Relaxed surfaces of Sc2Ca9O12 (C2/m)

Miller indices refer to the conventional cell with roughly a = 16.3 Å, b = 6.8 Å, c = 11.5 Å, beta = 90.5°. A slab's termination, or an adsorbate's site, needn't be the most stable one. Unless it was free, the lattice is the bulk crystal's, which may come from another functional.

A (10-1) slab (54 Ca, 72 O and 12 Sc atoms), relaxed in r2SCAN with the first 46 atoms held:
138
Lattice="6.7567 0 0 0 19.8206 0 0 0 27.1334" pbc="T T F"
O 3.378 1.623 12.222
O 3.378 4.899 12.361
Ca 1.585 6.563 12.364
Ca 5.172 6.563 12.364
O 3.378 8.206 12.351
Ca 1.659 9.82 12.446
Ca 5.098 9.82 12.446
O 3.378 11.546 12.421
O 3.378 18.131 12.364
Ca 1.689 3.268 12.512
Ca 5.068 3.268 12.512
O 0 11.507 12.454
Ca 1.689 13.178 12.512
Ca 5.068 13.178 12.512
O 0 14.81 12.602
O 3.378 14.85 12.569
Ca 1.72 16.537 12.577
Ca 5.037 16.537 12.577
O 0 1.636 12.663
O 0 8.226 12.659
O 0 18.151 12.672
Ca 1.794 19.793 12.659
Ca 4.963 19.793 12.659
O 0 4.913 12.802
Ca 3.378 4.811 14.824
Sc 0 4.884 14.848
Ca 3.378 8.185 14.837
Ca 0 11.525 14.844
Sc 0 1.57 14.86
O 1.425 3.353 14.858
O 5.331 3.353 14.858
O 1.639 6.455 14.864
O 5.118 6.455 14.864
Ca 0 8.211 14.891
O 1.747 9.868 14.868
O 5.01 9.868 14.868
Ca 3.378 11.551 14.899
O 1.639 13.28 14.871
O 5.118 13.28 14.871
Sc 0 14.852 14.887
Ca 3.378 14.925 14.912
O 1.425 16.382 14.877
O 5.331 16.382 14.877
Sc 0 18.165 14.875
O 1.308 19.778 14.868
O 5.448 19.778 14.868
O 0 4.912 7.574
O 0 8.246 7.585
Ca 1.684 0.02 7.8
Ca 5.073 0.02 7.8
Ca 1.648 9.788 7.847
Ca 5.109 9.788 7.847
O 0 11.516 7.833
Ca 1.686 13.16 7.795
Ca 5.071 13.16 7.795
O 0 14.816 7.831
O 3.378 14.831 7.804
Ca 1.685 16.504 7.776
Ca 5.072 16.504 7.776
O 0 18.165 7.847
O 3.378 18.152 7.767
O 0 1.649 7.875
Ca 1.646 3.355 7.862
Ca 5.111 3.355 7.862
O 3.378 1.623 7.971
Ca 1.566 6.566 7.956
Ca 5.191 6.566 7.956
O 3.378 11.541 8
O 3.378 4.918 8.061
O 3.378 8.231 8.053
O 1.736 0.083 10.136
O 5.021 0.083 10.136
Sc 3.378 4.952 10.15
Sc 3.378 8.15 10.14
O 1.952 9.994 10.14
O 4.805 9.994 10.14
Ca 0 11.397 10.136
Sc 3.378 11.488 10.12
O 1.768 13.086 10.135
O 4.989 13.086 10.135
O 1.657 16.485 10.132
O 5.099 16.485 10.132
Ca 3.378 18.177 10.126
Ca 0 1.741 10.192
Sc 3.378 1.667 10.152
O 1.935 3.186 10.156
O 4.822 3.186 10.156
O 2.054 6.569 10.159
O 4.703 6.569 10.159
Ca 0 14.834 10.16
Ca 3.378 14.85 10.151
Ca 0 18.204 10.189
O 0 14.829 16.916
O 0 1.58 17.086
O 0 11.511 17.062
O 0 18.094 17.076
Ca 1.777 19.758 17.092
Ca 4.979 19.758 17.092
Ca 1.73 3.186 17.188
Ca 5.027 3.186 17.188
O 0 4.916 17.163
O 3.378 4.885 17.22
Ca 1.672 6.542 17.24
Ca 5.085 6.542 17.24
Ca 1.672 16.473 17.209
Ca 5.085 16.473 17.209
O 0 8.236 17.304
O 3.378 8.188 17.31
Ca 1.64 9.929 17.283
Ca 5.116 9.929 17.283
O 3.378 14.837 17.35
O 3.378 1.586 17.44
O 3.378 11.546 17.371
Ca 1.562 13.185 17.368
Ca 5.195 13.185 17.368
O 3.378 18.109 17.441
Sc 3.378 8.248 19.402
Sc 3.378 18.066 19.422
Ca 0 1.498 19.527
O 1.986 9.698 19.527
O 4.77 9.698 19.527
Sc 3.378 11.639 19.474
O 2.111 13.182 19.52
O 4.645 13.182 19.52
Sc 3.378 14.778 19.45
O 1.977 16.575 19.503
O 4.78 16.575 19.503
O 1.644 3.24 19.573
O 5.112 3.24 19.573
Ca 0 4.895 19.586
Ca 3.378 4.896 19.605
O 1.779 6.65 19.567
O 4.978 6.65 19.567
Ca 0 17.901 19.629
O 1.734 19.616 19.557
O 5.022 19.616 19.557
Ca 3.378 1.536 19.656
Ca 0 8.409 19.673

A (010) slab (72 Ca, 96 O and 16 Sc atoms), relaxed in r2SCAN:
184
Lattice="11.4926 0 0 0.1471 16.2522 0 0 0 28.7426" pbc="T T F"
Ca 0.587 12.09 7.648
Ca 1.773 1.541 7.682
Ca 5.533 4.057 7.707
Ca 4.112 14.777 7.725
Ca 9.976 15.133 7.684
O 0.338 16.137 7.722
Ca 7.526 1.296 7.766
O 3.63 2.725 7.805
O 7.498 4.941 7.799
O 5.949 16.04 7.777
O 9.468 2.314 7.906
O 2.222 13.488 7.902
O 10.59 13.317 8.737
Sc 8.818 4.04 8.972
Ca 6.907 6.619 9.153
Sc 1.238 15.01 9.195
O 8.793 16.125 9.24
O 2.908 16.158 9.175
Ca 4.665 1.347 9.315
O 6.595 2.566 9.263
O 10.35 5.121 9.348
O 4.763 5.283 9.322
O 3.307 8.39 9.316
Ca 5.063 9.56 9.337
O 1.342 11.199 9.348
Sc 10.547 1.492 9.352
O 0.865 2.509 9.42
Ca 2.784 4.126 9.382
O 8.42 8.1 9.383
O 4.746 13.583 9.448
O 6.834 11.003 9.458
Ca 8.752 11.967 9.499
Ca 6.772 14.883 9.507
Sc 2.991 12.381 9.574
O 11.618 16.111 10.443
Ca 9.825 6.907 10.523
Ca 1.901 9.391 10.622
O 9.581 2.666 10.697
Ca 3.849 6.833 10.759
O 2.019 13.597 10.774
Ca 11.507 4.114 10.916
O 7.739 5.339 10.928
Ca 7.812 9.445 10.919
O 3.878 11.033 10.902
Ca 7.708 1.364 11.048
Ca 5.802 4.063 10.954
O 5.809 8.182 11.02
Ca 5.875 12.229 11.043
O 7.891 13.478 11.039
O 5.853 16.232 11.032
O 3.727 2.776 11.084
Ca 11.582 12.212 11.058
Ca 1.709 1.277 11.223
O 2.001 5.363 11.218
Ca 3.873 14.978 11.191
Ca 9.788 15.008 11.181
O 0.094 8.17 11.285
O 9.653 10.949 11.26
Sc 2.877 4.108 12.643
Ca 8.767 4.065 12.556
O 4.768 5.337 12.644
Sc 0.995 6.83 12.583
Ca 6.852 6.796 12.553
O 2.81 8.078 12.605
Sc 10.653 9.434 12.614
Ca 4.815 9.491 12.641
Ca 4.798 1.411 12.734
O 6.795 2.722 12.655
O 1.21 2.883 12.713
O 10.743 5.506 12.652
O 8.862 8.261 12.688
O 0.926 10.84 12.655
O 6.884 10.974 12.737
O 10.423 13.413 12.679
O 4.837 13.579 12.745
O 8.649 16.182 12.684
O 2.962 0.116 12.76
Sc 8.755 12.184 12.776
Ca 2.884 12.269 12.797
Ca 6.818 14.906 12.808
O 0.087 8.148 13.927
O 2.02 5.355 14.078
O 9.635 10.956 14.132
O 3.798 2.816 14.348
Ca 5.793 4.09 14.317
Ca 11.522 4.081 14.322
Ca 3.814 6.805 14.273
O 5.827 8.154 14.265
Ca 1.809 1.313 14.38
Ca 7.777 1.383 14.358
O 7.799 5.35 14.382
Ca 9.778 6.861 14.375
Ca 1.882 9.439 14.363
Ca 7.851 9.509 14.384
O 3.872 10.942 14.394
Ca 5.867 12.216 14.425
Ca 11.596 12.207 14.42
O 7.872 13.476 14.36
Ca 9.851 14.987 14.368
O 5.753 0.028 14.478
Ca 3.887 14.931 14.47
O 9.562 2.83 14.61
O 2.094 13.481 14.665
O 0.014 0.021 14.815
Ca 2.81 4.143 15.946
Ca 6.744 6.78 15.935
O 6.811 2.848 16.006
Sc 8.681 4.058 15.967
O 4.764 5.453 15.997
O 3.036 8.243 15.983
Ca 4.871 9.537 16.008
O 1.284 11.009 16.029
O 8.789 0.135 16.055
Sc 10.58 1.308 16.128
Ca 4.742 1.365 16.102
O 0.852 2.714 16.088
O 10.35 5.287 16.063
O 8.575 8.056 16.058
O 6.868 10.848 16.087
Sc 2.95 12.234 16.099
O 4.841 13.464 16.098
O 10.817 13.632 16.091
O 2.883 16.204 16.138
Ca 8.841 12.191 16.186
Ca 6.926 14.923 16.19
Sc 1.069 14.956 16.16
O 0.02 0.044 17.457
O 9.58 2.823 17.483
Ca 1.783 9.403 17.52
O 2.075 13.489 17.524
Ca 3.8 6.852 17.552
Ca 9.715 6.882 17.562
O 5.735 0.056 17.722
Ca 5.802 4.103 17.7
Ca 11.509 4.086 17.684
O 7.818 5.352 17.704
O 5.78 8.106 17.711
Ca 7.781 9.49 17.695
O 3.801 10.902 17.659
Ca 7.738 1.319 17.824
O 3.804 2.907 17.84
Ca 5.876 12.189 17.788
Ca 11.581 12.24 17.826
O 7.812 13.465 17.815
O 1.945 5.471 17.968
O 9.655 10.792 18.046
Ca 3.922 14.959 17.984
Ca 1.827 1.264 18.121
Ca 9.898 15.033 18.22
O 11.545 7.985 18.3
Ca 8.678 3.841 19.244
Sc 2.918 4.255 19.168
Ca 6.698 6.757 19.235
O 6.761 2.877 19.285
O 4.672 5.457 19.294
O 0.938 10.635 19.323
O 3.233 0.264 19.426
Ca 4.989 1.434 19.405
O 1.269 3.072 19.395
Ca 4.739 9.473 19.428
Sc 10.621 9.618 19.391
Ca 2.857 12.252 19.36
O 10.423 13.247 19.394
O 4.837 13.409 19.421
O 8.493 16.226 19.36
Sc 1.165 6.884 19.547
O 8.719 7.999 19.503
O 6.669 10.692 19.48
O 2.834 8.032 19.568
Ca 6.98 14.745 19.589
Sc 8.891 12.166 19.77
O 10.516 5.191 20.005
O 2.149 5.362 20.841
O 9.541 10.441 20.836
O 3.703 10.851 20.938
O 7.572 13.067 20.944
Ca 4.039 6.651 21.017
O 5.876 7.914 20.965
O 0.264 8.01 21.021
Ca 7.6 9.422 20.977
Ca 5.606 12.183 21.035
Ca 0.513 3.964 21.095
Ca 9.902 7.007 21.058
Ca 1.847 9.667 21.06

A (111) slab (36 Ca, 48 O and 8 Sc atoms), relaxed in r2SCAN with the first 34 atoms held:
92
Lattice="8.8007 0 0 2.4977 13.0956 0 0 0 25.8933" pbc="T T F"
O 6.816 4.55 11.109
O 7.477 7.956 11.137
O 6.131 1.576 11.183
O 7.989 11.021 11.295
Ca 4.4 0 11.586
Sc 5.013 3.248 11.567
Ca 5.649 6.548 11.586
Sc 6.285 9.848 11.606
O 3.31 2.075 11.878
O 3.821 5.14 12.036
O 5.167 11.519 11.99
O 4.482 8.546 12.063
Ca 3.083 10.585 12.447
Ca 1.849 3.78 12.48
Ca 2.498 7.177 12.522
O 9.423 5.825 12.908
O 8.7 2.648 12.985
O 9.952 9.212 12.996
Ca 6.999 1.107 13.293
O 10.504 12.179 13.263
Ca 7.494 4.477 13.413
Sc 8.784 11.027 13.434
Ca 8.129 7.793 13.479
O 6.894 9.758 13.605
O 5.558 3.099 13.766
O 7.558 12.809 13.827
O 6.227 6.447 13.89
Ca 3.675 1.705 14.259
Ca 4.352 5.052 14.324
Ca 5.601 11.6 14.324
Ca 5.03 8.399 14.389
O 2.477 3.657 14.758
O 3.644 10.391 14.821
O 3.147 7.006 14.882
O 2.205 5.657 7.608
O 3.376 12.249 7.703
O 1.7 2.149 7.831
Ca 9.487 4.098 7.819
Ca 9.826 7.341 7.91
Sc 8.931 0.9 8.107
Ca 10.498 10.993 8.06
O 9.3 12.759 8.256
O 7.587 2.728 8.429
O 8.774 9.408 8.404
O 8.078 6.08 8.459
Ca 5.694 1.467 8.836
Ca 6.285 4.698 8.824
Ca 6.878 8.035 8.86
Ca 7.513 11.402 8.894
O 3.774 0.249 9.439
O 5.101 6.682 9.386
Ca 3.173 5.332 9.535
Sc 2.55 2.021 9.624
O 4.427 3.348 9.556
O 5.767 9.924 9.564
Ca 4.348 11.936 9.708
Ca 3.856 8.584 9.811
O 0.844 0.903 9.994
O 1.317 3.92 10.22
O 2.589 10.38 10.153
O 1.878 7.313 10.269
Ca 8.824 5.882 10.615
Ca 9.432 9.299 10.62
Ca 8.227 2.526 10.675
O 1.806 0.363 14.999
Ca 0.562 2.306 15.081
Ca 1.18 5.596 15.184
Sc 2.403 12.165 15.214
Ca 1.732 9.043 15.294
O 9.488 11.033 15.464
O 7.564 0.855 15.778
O 8.11 4.324 15.832
O 8.817 7.453 15.884
Ca 6.787 6.332 16.114
Ca 8.031 12.648 16.115
Ca 6.226 2.905 16.346
O 4.211 1.536 16.529
O 4.835 5.051 16.605
O 5.313 7.993 16.663
O 6.032 11.726 16.674
Sc 2.44 0.295 16.874
Sc 3.71 6.846 16.85
Ca 3.154 3.53 17.03
Ca 4.351 10.161 17.11
O 3.259 12.208 17.284
O 2.63 8.515 17.435
O 1.368 2.107 17.49
O 1.903 5.577 17.539
Ca 8.922 3.938 17.93
Ca 9.651 7.508 17.888
Ca 8.312 0.848 17.969
O 7.248 2.698 18.308

A (20-1) slab (36 Ca, 48 O and 8 Sc atoms), relaxed in r2SCAN with the first 45 atoms held:
92
Lattice="6.7567 0 0 3.3784 14.0153 0 0 0 29.8369" pbc="T T F"
O 1.953 3.195 11.872
O 4.804 3.195 11.872
Ca 5.037 10.193 11.955
Ca 8.476 10.193 11.955
Sc 3.378 1.517 12.473
O 3.378 8.601 12.515
O 6.757 8.575 12.559
O 2.07 0 13.023
O 4.687 0 13.023
Ca 1.689 7.008 13.023
Ca 5.068 7.008 13.023
O 3.378 5.44 13.486
O 6.757 5.414 13.53
Sc 6.757 12.499 13.572
Ca 1.659 3.823 14.09
Ca 5.098 3.823 14.09
O 5.331 10.821 14.173
O 8.182 10.821 14.173
O 3.378 2.271 14.543
Sc 6.757 9.382 14.697
Ca 3.378 9.459 14.696
O 6.757 2.393 14.826
Ca 1.585 0.728 15.108
Ca 5.172 0.728 15.108
O 5.118 7.897 15.211
O 8.396 7.897 15.211
O 6.757 13.175 15.663
Ca 6.757 6.234 15.775
Ca 3.378 6.277 15.818
O 3.378 13.336 16.074
O 1.747 4.682 16.354
O 5.01 4.682 16.354
Ca 5.068 11.689 16.354
Ca 8.446 11.689 16.354
O 6.757 10.043 16.634
Ca 3.378 3.086 16.891
Ca 6.757 3.129 16.933
O 3.378 10.204 17.045
O 1.639 1.467 17.498
O 5.118 1.467 17.498
Ca 5.172 8.636 17.601
Ca 8.341 8.636 17.601
O 6.757 6.971 17.882
Ca 6.757 13.92 18.013
Sc 3.378 13.997 18.012
O 1.579 1.061 7.699
O 5.178 1.061 7.699
Ca 6.757 13.831 7.794
Sc 6.757 0.009 8.159
O 5.042 12.359 8.671
O 8.471 12.359 8.671
Ca 3.378 10.847 9.111
Ca 6.757 10.885 9.199
O 3.378 3.828 9.436
Ca 1.817 2.245 9.552
Ca 4.94 2.245 9.552
O 5.103 9.264 9.785
O 8.411 9.264 9.785
O 6.757 0.753 10.046
Ca 3.378 7.74 10.222
Ca 6.757 7.739 10.245
O 3.378 0.825 10.474
O 1.714 6.16 10.916
O 5.043 6.16 10.916
Ca 4.977 13.284 10.898
Ca 8.537 13.284 10.898
Sc 3.378 4.62 11.174
O 3.378 11.606 11.243
Ca 6.757 4.605 11.407
O 6.757 11.731 11.591
O 3.378 7.048 18.459
Ca 1.657 5.402 18.571
Ca 5.1 5.402 18.571
O 4.807 12.556 18.598
O 8.707 12.556 18.598
Sc 3.378 11.047 19.039
O 3.378 3.854 19.106
O 6.757 3.893 19.182
Ca 1.693 2.325 19.68
Ca 5.064 2.325 19.68
O 4.747 9.515 19.689
O 8.767 9.515 19.689
O 6.757 0.74 20.117
O 3.378 0.737 20.2
Sc 3.378 8.22 20.211
Ca 5.108 13.253 20.783
Ca 8.405 13.253 20.783
O 3.378 11.709 21.148
O 6.757 11.754 21.705
Ca 5.024 10.282 21.772
Ca 8.489 10.282 21.772
O 3.378 8.75 22.088
